Relaxed structures: Fm-3m TaC(100) on Fm-3m Pt(100)

4 cells of TaC(100) on 5 of Pt(100), with [01-1] along [01-3]; the film is strained by −1.2% and −1.2% in the plane and +0.5% along its normal. The learned potential PET-MAD placed the film on the substrate, for up to three pairs of terminations. DFT then relaxed up to 6 Å on each side of the interface, with the rest of the substrate held and the rest of the film rigid, and the same atoms of each slab alone.

The interface (24 C, 30 Pt and 24 Ta atoms), relaxed in r2SCAN+rVV10:
78
Lattice="2.7828 5.5655 0 -5.5655 2.7828 0 0 0 38.4" pbc="T T F"
Pt -1.391 1.393 7.556
Pt -4.174 4.176 7.556
Pt -1.391 4.176 7.556
Pt 1.392 4.176 7.556
Pt -1.391 6.959 7.556
Pt 0 0 9.468
Pt -2.783 2.783 9.468
Pt 0 2.782 9.468
Pt -2.783 5.565 9.468
Pt 0 5.565 9.468
Pt -1.392 1.392 11.429
Pt -4.175 4.174 11.429
Pt -1.392 4.174 11.429
Pt 1.39 4.174 11.429
Pt -1.392 6.957 11.429
Pt 0.002 0.008 13.374
Pt -2.792 2.784 13.374
Pt 0.008 2.781 13.374
Pt -2.785 5.557 13.374
Pt 0 5.566 13.391
Pt -1.359 1.451 15.325
Pt -1.421 4.114 15.325
Pt 1.452 4.143 15.324
Pt -1.451 6.988 15.326
Pt -4.173 4.174 15.391
Pt 0.003 5.565 17.058
Pt -0.138 0.155 17.469
Pt -2.933 2.64 17.469
Pt 0.161 2.924 17.469
Pt -2.637 5.409 17.47
C -0.693 0.68 19.512
C -3.458 2.083 19.512
C 0.687 3.481 19.512
Ta -4.168 4.173 19.537
C -2.077 4.883 19.512
Ta -1.386 2.782 19.689
Ta 0.007 5.564 19.678
Ta -2.776 6.956 19.689
Ta -0.684 0.705 21.849
Ta -3.482 2.091 21.85
C -1.385 2.782 21.815
Ta 0.712 3.471 21.849
C -4.168 4.173 21.756
Ta -2.086 4.859 21.849
C 0.006 5.564 21.81
C -2.776 6.956 21.815
Ta -1.384 2.781 24.026
Ta -4.168 4.174 24.041
Ta 0.006 5.566 24.017
Ta -2.775 6.955 24.026
C -0.687 0.693 24.065
C -3.471 2.088 24.065
C 0.701 3.476 24.065
C -2.082 4.87 24.065
Ta -0.689 0.694 26.295
Ta -3.472 2.086 26.295
C -1.385 2.781 26.295
Ta 0.703 3.477 26.295
C -4.167 4.173 26.295
Ta -2.08 4.869 26.295
C 0.007 5.564 26.295
C -2.776 6.956 26.295
Ta -1.384 2.783 28.473
Ta -4.167 4.174 28.473
Ta 0.007 5.565 28.473
Ta -2.776 6.957 28.473
C -0.689 0.694 28.55
C -3.472 2.086 28.55
C 0.702 3.477 28.55
C -2.08 4.868 28.55
Ta -0.685 0.698 30.616
Ta -3.468 2.09 30.616
Ta 0.706 3.481 30.616
Ta -2.077 4.872 30.616
C -1.381 2.784 30.851
C -4.163 4.175 30.851
C 0.011 5.567 30.851
C -2.772 6.958 30.851

The strained slab of Fm-3m TaC(100) alone (24 C and 24 Ta atoms), relaxed in r2SCAN+rVV10:
48
Lattice="2.7828 5.5655 0 -5.5655 2.7828 0 0 0 25.6" pbc="T T F"
C -0.681 0.689 7.119
C -3.464 2.08 7.119
C 0.711 3.472 7.119
C -2.072 4.863 7.119
Ta -1.377 2.776 7.336
Ta -4.159 4.168 7.336
Ta 0.015 5.559 7.336
Ta -2.768 6.95 7.336
C -1.376 2.776 9.413
C -4.159 4.168 9.413
C 0.015 5.559 9.413
C -2.768 6.951 9.413
Ta -0.681 0.689 9.473
Ta -3.464 2.081 9.473
Ta 0.711 3.472 9.473
Ta -2.072 4.863 9.473
Ta -1.376 2.776 11.633
Ta -4.159 4.168 11.633
Ta 0.015 5.56 11.633
Ta -2.767 6.95 11.633
C -0.681 0.689 11.699
C -3.463 2.081 11.699
C 0.711 3.472 11.699
C -2.072 4.864 11.699
Ta -0.681 0.689 13.916
Ta -3.464 2.08 13.916
C -1.377 2.776 13.916
Ta 0.711 3.472 13.916
C -4.159 4.168 13.916
Ta -2.072 4.863 13.916
C 0.015 5.559 13.916
C -2.768 6.95 13.916
Ta -1.376 2.777 16.094
Ta -4.159 4.169 16.094
Ta 0.015 5.56 16.094
Ta -2.768 6.951 16.094
C -0.681 0.689 16.172
C -3.464 2.08 16.172
C 0.71 3.472 16.172
C -2.073 4.863 16.172
Ta -0.677 0.693 18.237
Ta -3.46 2.084 18.237
Ta 0.714 3.476 18.237
Ta -2.069 4.867 18.237
C -1.373 2.779 18.472
C -4.155 4.17 18.472
C 0.019 5.561 18.472
C -2.764 6.953 18.472
